Relaxed structures from a DFT study of these cases:
- tricarbonyl(trimethylenemethane)ruthenium adsorbed on a full inhibitor layer of trimethoxy(propyl)silane (bound by Si(nPr)(OMe)3 + H* → SiC5H13O2* + CH4O; 1.6 per nm²) on amorphous Ta2O5 with 4.7 OH per nm²
- the reaction O-H* + Ru(tmm)(CO)3 → O-Ru(CO)3(tmm·H)* (Ru(tmm)(CO)3 = tricarbonyl(trimethylenemethane)ruthenium) at a full inhibitor layer of trimethoxy(propyl)silane (bound by Si(nPr)(OMe)3 + H* → SiC5H13O2* + CH4O; 1.6 per nm²) on amorphous Ta2O5 with 4.7 OH per nm²
- the reaction Ru(tmm)(CO)3 → Ru(tmm)(CO)2* + CO (Ru(tmm)(CO)3 = tricarbonyl(trimethylenemethane)ruthenium) at a full inhibitor layer of trimethoxy(propyl)silane (bound by Si(nPr)(OMe)3 + H* → SiC5H13O2* + CH4O; 1.6 per nm²) on amorphous Ta2O5 with 4.7 OH per nm²
- the reaction [C5H13O2Si]* + Ru(tmm)(CO)3 → [C5H13O2Si]Ru(tmm)(CO)2* + CO (Ru(tmm)(CO)3 = tricarbonyl(trimethylenemethane)ruthenium) at a full inhibitor layer of trimethoxy(propyl)silane (bound by Si(nPr)(OMe)3 + H* → SiC5H13O2* + CH4O; 1.6 per nm²) on amorphous Ta2O5 with 4.7 OH per nm²
- tricarbonyl(trimethylenemethane)ruthenium adsorbed on a full inhibitor layer of trimethoxy(propyl)silane (bound by Si(nPr)(OMe)3 + H* → SiC5H13O2* + CH4O; 1.6 per nm²), less one molecule per cell, on amorphous Ta2O5 with 4.7 OH per nm²
- the reaction O-H* + Ru(tmm)(CO)3 → O-Ru(CO)3(tmm·H)* (Ru(tmm)(CO)3 = tricarbonyl(trimethylenemethane)ruthenium) at a full inhibitor layer of trimethoxy(propyl)silane (bound by Si(nPr)(OMe)3 + H* → SiC5H13O2* + CH4O; 1.6 per nm²), less one molecule per cell, on amorphous Ta2O5 with 4.7 OH per nm²
- the reaction Ru(tmm)(CO)3 → Ru(tmm)(CO)2* + CO (Ru(tmm)(CO)3 = tricarbonyl(trimethylenemethane)ruthenium) at a full inhibitor layer of trimethoxy(propyl)silane (bound by Si(nPr)(OMe)3 + H* → SiC5H13O2* + CH4O; 1.6 per nm²), less one molecule per cell, on amorphous Ta2O5 with 4.7 OH per nm²
- the reaction [C5H13O2Si]* + Ru(tmm)(CO)3 → [C5H13O2Si]Ru(tmm)(CO)2* + CO (Ru(tmm)(CO)3 = tricarbonyl(trimethylenemethane)ruthenium) at a full inhibitor layer of trimethoxy(propyl)silane (bound by Si(nPr)(OMe)3 + H* → SiC5H13O2* + CH4O; 1.6 per nm²), less one molecule per cell, on amorphous Ta2O5 with 4.7 OH per nm²

They can include metastable forms and reference structures, such as a clean host or a free molecule. Learned potentials proposed many of the starting structures, and made any amorphous part.

A slab (C17H42O73RuSi2Ta24), relaxed in r2SCAN+rVV10 with the first 49 atoms held:
159
Lattice="11.1278 0 0 -0.443 11.4116 0 0 0 30" pbc="T T F"
H 3.724 9.519 6
H 2.882 7.387 6.176
O 2.842 9.295 6.318
O 2.924 6.495 6.567
H 0.595 9.244 6.573
H 1.854 0.684 7.546
O 0.745 9.534 7.479
H 6.773 5.905 7.679
O 9.882 7.999 7.74
O 7.698 6.181 7.752
O 4.599 10.291 7.785
O 2.536 0.328 8.125
O 4.84 5.154 8.054
Ta 2.679 9.712 8.248
Ta 3.183 6.081 8.387
O 7.596 0.341 8.471
O 9.711 10.951 8.577
H 5.228 4.593 8.747
O 1.61 5.16 8.701
O 10.525 2.332 8.774
O 10.202 5.142 8.752
Ta 9.133 6.652 8.841
O 3.209 7.957 8.753
Ta 5.841 0.005 9.033
O 1.934 2.64 8.963
Ta 10.502 9.309 9.037
O 4.866 1.625 9.154
Ta 9.224 1.087 9.33
Ta 0.371 3.85 9.551
O 7.918 2.576 9.663
O 1.227 9.525 9.707
Ta 3.028 1.444 9.814
O 8.508 8.423 9.819
O 3.427 10.754 9.916
O -0.254 7.551 10.129
O 3.652 5.793 10.381
O 8.093 5.995 10.474
O 5.946 4.169 10.618
O 5.814 10.594 10.649
Ta 7.89 4.029 10.814
O 9.86 3.814 10.904
O 9.649 0.663 11.041
O 5.704 8.032 10.97
O 10.435 9.963 11.014
O 1.763 1.004 11.234
O 3.557 2.826 11.165
O 1.224 3.877 11.188
Ta 7.494 7.897 11.373
O 2.809 8.551 11.393
Ta 4.324 4.609 11.558
Ta 0.802 8.411 11.562
Ta 4.371 9.516 11.603
Ta -0.203 11.397 12.211
O 1.264 6.784 12.477
O 7.688 9.402 12.483
O 3.776 11.196 12.533
O -0.045 2.016 12.558
O 7.996 3.512 12.58
Ta 1.949 2.709 12.708
O 10.205 8.089 12.7
O 0.998 9.975 12.72
Ta 10.035 3.595 12.948
O 5.384 5.454 12.919
O 2.916 4.608 12.966
O 9.956 5.434 12.983
O 7.69 6.821 12.998
O 4.817 8.992 13.354
O 3.564 2.294 13.7
O 9.715 11.089 13.686
O 1.641 0.866 13.751
O 0.758 3.922 13.772
Ta 3.491 0.383 14.102
Ta 1.726 5.802 14.085
Ta 9.642 7.024 14.083
O 7.212 0.011 14.213
Ta 8.194 10.18 14.173
Ta 6.504 5.922 14.348
O 3.017 7.127 14.477
O 9.388 3.165 14.727
O 0.133 6.654 14.937
O 8.672 8.498 14.969
O 2.92 10.057 15.017
O 8.371 5.691 15.135
Ta 4.063 8.549 15.138
O 5.674 7.239 15.25
O 6.334 4.354 15.424
O 4.867 0.799 15.454
H 0.549 2.351 15.555
H 0.037 11.234 15.72
O 2.089 4.939 15.794
Ta 8.124 3.797 15.936
Ta 6.595 0.385 16.048
O 5.558 9.753 16.017
O 8.048 10.812 16.155
O 7.385 2.079 16.323
H 2.516 1.118 16.545
C 0.774 2.415 16.619
H 4.021 3.214 16.61
H 6.035 9.205 16.675
C 0.288 11.309 16.778
H 8.367 10.317 16.927
Si 1.53 4.061 17.042
O 3.68 8.065 16.987
C 1.538 1.161 17.052
H 10.928 2.392 17.122
H 0.82 10.398 17.061
H 7.614 7.06 17.315
H 10.482 11.356 17.339
O 8.89 4.267 17.557
H 1.295 6.737 17.623
C 4.015 3.459 17.677
H 9.861 4.468 17.72
H 2.91 10.538 17.657
H 4.755 4.244 17.842
O 0.297 4.905 17.771
H 10.657 6.812 17.757
H 6.261 6.058 17.883
O 6.409 0.142 17.991
H 1.784 1.229 18.117
O 2.737 3.91 18.133
C 0.423 6.292 18.107
C 6.875 6.934 18.108
H 4.311 2.575 18.25
O 6.089 8.129 18.185
Si 4.451 8.154 18.412
H 5.458 10.792 18.359
C 9.083 9.392 18.597
C 3.089 10.448 18.728
O 4.289 9.705 18.971
H 3.757 5.923 19.093
H 7.384 6.763 19.058
H 3.666 0.029 19.157
H 0.505 6.392 19.191
H 2.229 9.966 19.202
O 10.226 1.462 19.257
C 9.088 1.281 19.358
O 9.606 8.887 19.456
C 6.827 2.846 19.627
C 3.843 6.89 19.603
O 6.579 3.974 19.661
Ru 7.305 1.05 19.872
H 2.808 7.16 19.853
H 5.694 6.484 20.646
H 6.522 9.701 20.587
C 4.661 6.741 20.892
H 4.512 11.128 20.89
C 7.115 10.514 20.992
C 5.594 0.507 21.261
H 4.071 4.701 21.292
H 8.135 10.277 21.268
H 4.699 7.699 21.422
C 6.903 0.158 21.694
H 5.105 1.361 21.713
C 4.087 5.665 21.804
C 7.753 1.291 21.964
H 3.06 5.904 22.093
H 8.79 1.11 22.221
H 7.312 2.17 22.419
H 4.677 5.558 22.716

A slab (C16H42O72RuSi2Ta24), relaxed in r2SCAN+rVV10 with the first 49 atoms held:
157
Lattice="11.1278 0 0 -0.443 11.4116 0 0 0 30" pbc="T T F"
H 3.724 9.519 6
H 2.882 7.387 6.176
O 2.842 9.295 6.318
O 2.924 6.495 6.567
H 0.595 9.244 6.573
H 1.854 0.684 7.546
O 0.745 9.534 7.479
H 6.773 5.905 7.679
O 9.882 7.999 7.74
O 7.698 6.181 7.752
O 4.599 10.291 7.785
O 2.536 0.328 8.125
O 4.84 5.154 8.054
Ta 2.679 9.712 8.248
Ta 3.183 6.081 8.387
O 7.596 0.341 8.471
O 9.711 10.951 8.577
H 5.228 4.593 8.747
O 1.61 5.16 8.701
O 10.525 2.332 8.774
O 10.202 5.142 8.752
Ta 9.133 6.652 8.841
O 3.209 7.957 8.753
Ta 5.841 0.005 9.033
O 1.934 2.64 8.963
Ta 10.502 9.309 9.037
O 4.866 1.625 9.154
Ta 9.224 1.087 9.33
Ta 0.371 3.85 9.551
O 7.918 2.576 9.663
O 1.227 9.525 9.707
Ta 3.028 1.444 9.814
O 8.508 8.423 9.819
O 3.427 10.754 9.916
O -0.254 7.551 10.129
O 3.652 5.793 10.381
O 8.093 5.995 10.474
O 5.946 4.169 10.618
O 5.814 10.594 10.649
Ta 7.89 4.029 10.814
O 9.86 3.814 10.904
O 9.649 0.663 11.041
O 5.704 8.032 10.97
O 10.435 9.963 11.014
O 1.763 1.004 11.234
O 3.557 2.826 11.165
O 1.224 3.877 11.188
Ta 7.494 7.897 11.373
O 2.809 8.551 11.393
Ta 4.324 4.609 11.558
Ta 0.802 8.41 11.563
Ta 4.37 9.516 11.603
Ta -0.203 11.397 12.211
O 1.263 6.785 12.478
O 7.688 9.405 12.483
O 3.774 11.197 12.532
O -0.047 2.016 12.559
O 7.996 3.512 12.58
Ta 1.947 2.709 12.706
O 10.204 8.09 12.703
O 0.999 9.975 12.72
Ta 10.034 3.595 12.95
O 5.384 5.455 12.919
O 2.917 4.609 12.966
O 9.954 5.435 12.983
O 7.689 6.825 12.998
O 4.818 8.995 13.354
O 1.637 0.864 13.75
O 3.558 2.294 13.701
O 9.719 11.085 13.688
O 0.758 3.924 13.77
Ta 3.486 0.381 14.101
Ta 1.729 5.802 14.088
Ta 9.644 7.022 14.086
O 7.231 0.017 14.225
Ta 8.199 10.174 14.171
Ta 6.503 5.923 14.349
O 3.017 7.129 14.478
O 9.389 3.169 14.729
O 0.135 6.651 14.94
O 8.673 8.497 14.974
O 2.919 10.06 15.019
O 8.37 5.693 15.133
Ta 4.063 8.552 15.139
O 5.674 7.242 15.249
O 4.865 0.804 15.45
O 6.332 4.358 15.427
H 0.602 2.332 15.525
H 0.016 11.22 15.749
O 2.091 4.938 15.793
Ta 8.123 3.8 15.937
Ta 6.587 0.39 16.05
O 5.561 9.759 16.008
O 8.054 10.807 16.17
O 7.385 2.081 16.32
H 2.519 1.091 16.571
C 0.788 2.403 16.596
H 4.02 3.174 16.623
H 6.032 9.211 16.673
C 0.283 11.297 16.804
H 8.373 10.311 16.93
Si 1.534 4.05 17.036
O 3.688 8.071 16.988
C 1.535 1.151 17.065
H 10.925 2.386 17.062
H 0.824 10.389 17.078
H 7.648 7.104 17.294
H 10.487 11.337 17.384
O 8.885 4.269 17.558
H 1.255 6.738 17.61
C 4.016 3.444 17.684
H 9.859 4.459 17.722
H 2.891 10.547 17.706
H 4.757 4.233 17.829
O 0.297 4.887 17.767
H 10.641 6.779 17.95
O 6.395 0.154 17.987
H 6.354 6.082 17.959
H 1.767 1.236 18.131
O 2.738 3.905 18.13
C 6.939 6.992 18.115
C 0.447 6.256 18.165
O 6.108 8.158 18.156
H 4.312 2.574 18.277
Si 4.475 8.156 18.406
H 5.448 10.805 18.364
C 3.09 10.435 18.772
O 4.303 9.702 18.974
H 3.822 5.913 19.094
H 7.483 6.896 19.056
H 3.662 0.007 19.223
O 10.232 1.604 19.198
H 0.653 6.298 19.235
H 2.244 9.93 19.249
C 9.105 1.364 19.297
C 3.898 6.882 19.601
C 6.82 2.837 19.672
O 6.557 3.962 19.721
Ru 7.347 1.046 19.849
H 2.861 7.137 19.858
H 6.68 9.662 20.419
H 5.761 6.504 20.632
C 7.274 10.466 20.844
C 4.727 6.751 20.885
H 4.648 11.003 20.908
H 8.316 10.245 21.039
C 5.728 0.378 21.29
H 4.157 4.709 21.296
H 4.759 7.713 21.408
C 7.069 0.047 21.638
H 5.241 1.191 21.815
C 4.172 5.674 21.807
C 7.893 1.196 21.925
H 8.948 1.041 22.121
H 3.148 5.907 22.109
H 7.444 2.032 22.448
H 4.775 5.571 22.711

A slab (C10H36O70Si2Ta24), relaxed in r2SCAN+rVV10 with the first 49 atoms held:
142
Lattice="11.1278 0 0 -0.443 11.4116 0 0 0 30" pbc="T T F"
H 3.724 9.519 6
H 2.882 7.387 6.176
O 2.842 9.295 6.318
O 2.924 6.495 6.567
H 0.595 9.244 6.573
H 1.854 0.684 7.546
O 0.745 9.534 7.479
H 6.773 5.905 7.679
O 9.882 7.999 7.74
O 7.698 6.181 7.752
O 4.599 10.291 7.785
O 2.536 0.328 8.125
O 4.84 5.154 8.054
Ta 2.679 9.712 8.248
Ta 3.183 6.081 8.387
O 7.596 0.341 8.471
O 9.711 10.951 8.577
H 5.228 4.593 8.747
O 1.61 5.16 8.701
O 10.525 2.332 8.774
O 10.202 5.142 8.752
Ta 9.133 6.652 8.841
O 3.209 7.957 8.753
Ta 5.841 0.005 9.033
O 1.934 2.64 8.963
Ta 10.502 9.309 9.037
O 4.866 1.625 9.154
Ta 9.224 1.087 9.33
Ta 0.371 3.85 9.551
O 7.918 2.576 9.663
O 1.227 9.525 9.707
Ta 3.028 1.444 9.814
O 8.508 8.423 9.819
O 3.427 10.754 9.916
O -0.254 7.551 10.129
O 3.652 5.793 10.381
O 8.093 5.995 10.474
O 5.946 4.169 10.618
O 5.814 10.594 10.649
Ta 7.89 4.029 10.814
O 9.86 3.814 10.904
O 9.649 0.663 11.041
O 5.704 8.032 10.97
O 10.435 9.963 11.014
O 1.763 1.004 11.234
O 3.557 2.826 11.165
O 1.224 3.877 11.188
Ta 7.494 7.897 11.373
O 2.809 8.551 11.393
Ta 4.322 4.608 11.557
Ta 0.803 8.416 11.563
Ta 4.372 9.514 11.6
Ta -0.203 11.4 12.212
O 1.273 6.795 12.495
O 7.693 9.405 12.473
O 3.789 11.194 12.53
O -0.044 2.018 12.561
O 8.002 3.518 12.584
Ta 1.949 2.711 12.711
O 10.214 8.092 12.709
O 1.005 9.982 12.715
Ta 10.041 3.602 12.949
O 5.383 5.459 12.911
O 2.916 4.617 12.971
O 9.961 5.441 12.983
O 7.689 6.829 13.003
O 4.808 8.975 13.349
O 3.575 2.302 13.685
O 9.725 11.084 13.687
O 1.648 0.874 13.763
O 0.764 3.919 13.785
Ta 3.507 0.395 14.097
Ta 1.728 5.807 14.094
Ta 9.639 7.029 14.09
O 7.239 0.022 14.206
Ta 8.193 10.182 14.163
Ta 6.5 5.918 14.343
O 3.003 7.13 14.532
O 9.407 3.182 14.734
O 0.128 6.645 14.947
O 8.668 8.5 14.977
O 2.927 10.07 15.011
O 8.366 5.7 15.141
Ta 4.069 8.567 15.144
O 5.637 7.19 15.273
O 4.875 0.806 15.448
O 6.338 4.336 15.401
H 0.424 2.39 15.71
O 2.091 4.936 15.816
Ta 8.124 3.802 15.931
O 5.649 9.714 15.907
H -0.035 11.285 15.879
Ta 6.603 0.391 16.059
O 8.093 10.836 16.153
O 7.41 2.088 16.315
H 2.491 1.201 16.509
H 6.064 9.197 16.626
C 0.74 2.457 16.752
H 8.399 10.306 16.894
C 0.332 11.348 16.905
O 3.703 8.197 17.024
C 1.569 1.221 17.11
Si 1.505 4.122 17.086
H 4.388 4.469 17.091
H 0.926 10.453 17.104
H 10.941 2.419 17.341
H 7.609 7.066 17.311
H 4.162 2.746 17.435
H 1.222 6.833 17.539
O 8.836 4.291 17.581
H 10.591 11.344 17.571
H 9.794 4.537 17.728
C 4.043 3.755 17.844
O 0.261 4.989 17.771
O 6.377 0.092 17.902
H 6.257 6.074 17.889
H 10.606 6.889 17.856
H 3.029 10.734 17.882
H 1.919 1.293 18.145
C 0.409 6.375 18.105
C 6.88 6.945 18.114
O 2.689 4.014 18.214
O 6.106 8.143 18.208
H 5.539 10.791 18.449
Si 4.476 8.213 18.451
H 4.66 3.84 18.741
C 3.191 10.52 18.94
H 3.521 6.04 19.018
H 7.406 6.773 19.055
O 4.366 9.725 19.111
H 0.604 6.467 19.175
H 2.31 10.012 19.343
H 3.784 0.043 19.478
C 3.783 6.937 19.587
H 2.817 7.343 19.921
H 5.568 6.123 20.492
C 4.62 6.563 20.814
H 3.623 4.673 21.158
H 4.88 7.463 21.381
C 3.889 5.575 21.715
H 2.961 6.01 22.093
H 4.497 5.281 22.572

A slab (C17H42O73RuSi2Ta24), relaxed in r2SCAN+rVV10 with the first 49 atoms held:
159
Lattice="11.1278 0 0 -0.443 11.4116 0 0 0 30" pbc="T T F"
H 3.724 9.519 6
H 2.882 7.387 6.176
O 2.842 9.295 6.318
O 2.924 6.495 6.567
H 0.595 9.244 6.573
H 1.854 0.684 7.546
O 0.745 9.534 7.479
H 6.773 5.905 7.679
O 9.882 7.999 7.74
O 7.698 6.181 7.752
O 4.599 10.291 7.785
O 2.536 0.328 8.125
O 4.84 5.154 8.054
Ta 2.679 9.712 8.248
Ta 3.183 6.081 8.387
O 7.596 0.341 8.471
O 9.711 10.951 8.577
H 5.228 4.593 8.747
O 1.61 5.16 8.701
O 10.525 2.332 8.774
O 10.202 5.142 8.752
Ta 9.133 6.652 8.841
O 3.209 7.957 8.753
Ta 5.841 0.005 9.033
O 1.934 2.64 8.963
Ta 10.502 9.309 9.037
O 4.866 1.625 9.154
Ta 9.224 1.087 9.33
Ta 0.371 3.85 9.551
O 7.918 2.576 9.663
O 1.227 9.525 9.707
Ta 3.028 1.444 9.814
O 8.508 8.423 9.819
O 3.427 10.754 9.916
O -0.254 7.551 10.129
O 3.652 5.793 10.381
O 8.093 5.995 10.474
O 5.946 4.169 10.618
O 5.814 10.594 10.649
Ta 7.89 4.029 10.814
O 9.86 3.814 10.904
O 9.649 0.663 11.041
O 5.704 8.032 10.97
O 10.435 9.963 11.014
O 1.763 1.004 11.234
O 3.557 2.826 11.165
O 1.224 3.877 11.188
Ta 7.494 7.897 11.373
O 2.809 8.551 11.393
Ta 4.323 4.608 11.557
Ta 0.802 8.417 11.563
Ta 4.37 9.515 11.6
Ta -0.203 11.401 12.211
O 1.279 6.796 12.497
O 7.688 9.406 12.475
O 3.782 11.188 12.535
O -0.046 2.018 12.558
O 8.001 3.52 12.584
Ta 1.948 2.71 12.711
O 10.217 8.094 12.709
O 1.008 9.983 12.712
Ta 10.042 3.604 12.948
O 5.386 5.46 12.91
O 2.917 4.614 12.971
O 9.962 5.443 12.979
O 7.692 6.83 13.002
O 4.806 8.969 13.35
O 3.568 2.294 13.688
O 9.724 11.078 13.685
O 1.638 0.872 13.762
O 0.763 3.921 13.781
Ta 3.494 0.386 14.101
Ta 1.731 5.806 14.095
Ta 9.643 7.027 14.09
O 7.246 0.041 14.2
Ta 8.193 10.181 14.164
Ta 6.504 5.917 14.344
O 3.005 7.128 14.543
O 9.41 3.186 14.732
O 0.131 6.644 14.947
O 8.675 8.503 14.974
O 2.926 10.062 15.018
O 8.371 5.702 15.14
Ta 4.08 8.562 15.144
O 5.644 7.189 15.275
O 4.866 0.809 15.444
O 6.341 4.342 15.405
H 0.417 2.371 15.689
O 2.089 4.925 15.808
Ta 8.131 3.805 15.933
O 5.662 9.722 15.879
H -0.111 11.287 15.87
Ta 6.6 0.391 16.035
O 8.097 10.842 16.146
O 7.403 2.094 16.29
H 2.468 1.148 16.479
C 0.738 2.434 16.73
H 6.02 9.245 16.658
H 4.142 2.957 16.942
H 8.409 10.32 16.89
C 0.282 11.33 16.887
O 3.742 8.203 17.039
C 1.549 1.185 17.084
Si 1.52 4.089 17.071
H 0.859 10.42 17.062
H 10.94 2.406 17.321
H 4.48 4.659 17.267
H 7.756 7.481 17.277
O 8.851 4.281 17.583
H 1.216 6.811 17.553
H 10.561 11.338 17.576
C 4.079 3.74 17.704
H 9.808 4.516 17.743
H 2.962 10.385 17.664
O 0.296 4.949 17.797
H 6.534 6.306 17.783
O 6.394 0.103 17.88
H 10.635 6.832 18.033
H 1.903 1.254 18.118
C 7.045 7.229 18.065
O 2.74 3.942 18.158
C 0.462 6.323 18.176
O 6.121 8.319 18.199
Si 4.495 8.191 18.475
H 4.687 3.449 18.563
H 5.861 10.881 18.602
C 3.132 10.544 18.727
H 3.901 0.157 18.889
H 3.411 6.077 18.88
H 7.57 7.081 19.009
H 0.751 6.374 19.227
O 4.179 9.673 19.192
H 2.219 10.351 19.294
C 3.947 6.776 19.531
H 5.684 5.494 19.708
H 5.534 1.349 20.023
H 3.179 7.184 20.201
O 0.763 2.574 20.36
C 4.968 5.99 20.369
C 0.751 3.673 20.611
H 3.699 4.256 20.627
C 6.05 0.898 20.863
H 7.114 1.091 20.917
O 7.76 8.927 20.903
H 5.554 6.67 20.994
C 6.693 9.36 20.978
H 3.379 0.742 21.132
C 4.287 4.942 21.241
Ru 5.018 10.163 21.271
H 5.017 4.358 21.805
C 3.957 0.303 21.937
H 3.608 5.414 21.954
C 5.33 0.656 22.069
C 4.248 8.739 22.228
H 3.401 0.029 22.825
O 3.798 7.947 22.934
C 5.607 11.262 23.025
H 6.676 11.408 23.12
H 5.099 10.963 23.934

A slab (C16H42O72RuSi2Ta24), relaxed in r2SCAN+rVV10 with the first 49 atoms held:
157
Lattice="11.1278 0 0 -0.443 11.4116 0 0 0 30" pbc="T T F"
H 3.724 9.519 6
H 2.882 7.387 6.176
O 2.842 9.295 6.318
O 2.924 6.495 6.567
H 0.595 9.244 6.573
H 1.854 0.684 7.546
O 0.745 9.534 7.479
H 6.773 5.905 7.679
O 9.882 7.999 7.74
O 7.698 6.181 7.752
O 4.599 10.291 7.785
O 2.536 0.328 8.125
O 4.84 5.154 8.054
Ta 2.679 9.712 8.248
Ta 3.183 6.081 8.387
O 7.596 0.341 8.471
O 9.711 10.951 8.577
H 5.228 4.593 8.747
O 1.61 5.16 8.701
O 10.525 2.332 8.774
O 10.202 5.142 8.752
Ta 9.133 6.652 8.841
O 3.209 7.957 8.753
Ta 5.841 0.005 9.033
O 1.934 2.64 8.963
Ta 10.502 9.309 9.037
O 4.866 1.625 9.154
Ta 9.224 1.087 9.33
Ta 0.371 3.85 9.551
O 7.918 2.576 9.663
O 1.227 9.525 9.707
Ta 3.028 1.444 9.814
O 8.508 8.423 9.819
O 3.427 10.754 9.916
O -0.254 7.551 10.129
O 3.652 5.793 10.381
O 8.093 5.995 10.474
O 5.946 4.169 10.618
O 5.814 10.594 10.649
Ta 7.89 4.029 10.814
O 9.86 3.814 10.904
O 9.649 0.663 11.041
O 5.704 8.032 10.97
O 10.435 9.963 11.014
O 1.763 1.004 11.234
O 3.557 2.826 11.165
O 1.224 3.877 11.188
Ta 7.494 7.897 11.373
O 2.809 8.551 11.393
Ta 4.322 4.608 11.558
Ta 0.802 8.416 11.564
Ta 4.37 9.513 11.598
Ta -0.204 11.401 12.211
O 1.281 6.798 12.501
O 7.685 9.405 12.477
O 3.782 11.186 12.535
O -0.046 2.018 12.557
O 8.002 3.523 12.585
Ta 1.948 2.71 12.711
O 10.217 8.093 12.708
O 1.009 9.984 12.712
Ta 10.043 3.605 12.948
O 5.387 5.459 12.909
O 2.918 4.615 12.972
O 9.966 5.444 12.979
O 7.693 6.829 13.001
O 4.804 8.966 13.348
O 3.567 2.292 13.687
O 9.726 11.075 13.685
O 1.637 0.871 13.762
O 0.764 3.92 13.781
Ta 3.492 0.382 14.1
Ta 1.731 5.805 14.1
Ta 9.644 7.028 14.09
O 7.255 0.055 14.198
Ta 8.192 10.183 14.165
Ta 6.506 5.914 14.342
O 3.006 7.126 14.552
O 9.413 3.184 14.732
O 0.131 6.648 14.949
O 8.677 8.504 14.974
O 2.93 10.061 15.022
O 8.373 5.701 15.138
Ta 4.084 8.562 15.144
O 5.646 7.187 15.273
O 4.867 0.81 15.438
O 6.344 4.34 15.404
H 0.426 2.364 15.694
O 2.078 4.923 15.813
Ta 8.134 3.804 15.933
O 5.678 9.72 15.857
H -0.087 11.277 15.873
Ta 6.6 0.393 16.03
O 8.097 10.841 16.149
O 7.407 2.094 16.29
H 2.483 1.151 16.49
H 6.038 9.245 16.637
C 0.744 2.427 16.736
H 4.111 3.011 16.845
H 8.403 10.308 16.889
C 0.305 11.32 16.891
O 3.764 8.211 17.044
C 1.562 1.182 17.092
Si 1.521 4.085 17.081
H 0.889 10.415 17.064
H 10.944 2.395 17.325
H 4.517 4.661 17.321
H 7.811 7.511 17.252
H 1.207 6.809 17.536
O 8.856 4.282 17.581
H 10.582 11.319 17.578
C 4.08 3.723 17.675
H 9.813 4.513 17.748
H 6.591 6.318 17.719
H 2.983 10.381 17.722
O 0.301 4.944 17.813
O 6.374 0.101 17.87
C 7.093 7.238 18.026
H 1.915 1.252 18.125
H 10.637 6.827 18.05
O 2.751 3.94 18.154
C 0.468 6.322 18.177
O 6.16 8.319 18.169
H 4.678 3.332 18.501
Si 4.539 8.179 18.468
H 5.909 10.921 18.632
C 3.152 10.505 18.79
H 3.421 6.082 18.891
H 3.897 0.119 18.988
H 7.607 7.073 18.972
H 0.78 6.387 19.221
O 4.221 9.643 19.22
H 2.243 10.271 19.349
C 4.015 6.752 19.521
H 5.711 5.407 19.565
H 5.447 1.351 20.055
H 3.303 7.167 20.247
C 5.061 5.919 20.279
H 3.731 4.245 20.61
O 7.964 9.093 20.689
C 6.046 0.913 20.847
H 7.098 1.172 20.833
C 6.876 9.451 20.834
H 5.714 6.571 20.869
C 4.403 4.887 21.185
Ru 5.177 10.141 21.249
H 3.414 0.58 21.29
H 5.146 4.254 21.674
C 4.072 0.168 22.047
H 3.814 5.376 21.963
C 5.426 0.607 22.093
C 4.555 8.661 22.229
H 7.321 0.045 23.006
O 4.196 7.841 22.954
C 5.816 11.243 22.98
H 3.153 11.257 22.964
H 5.392 10.896 23.915
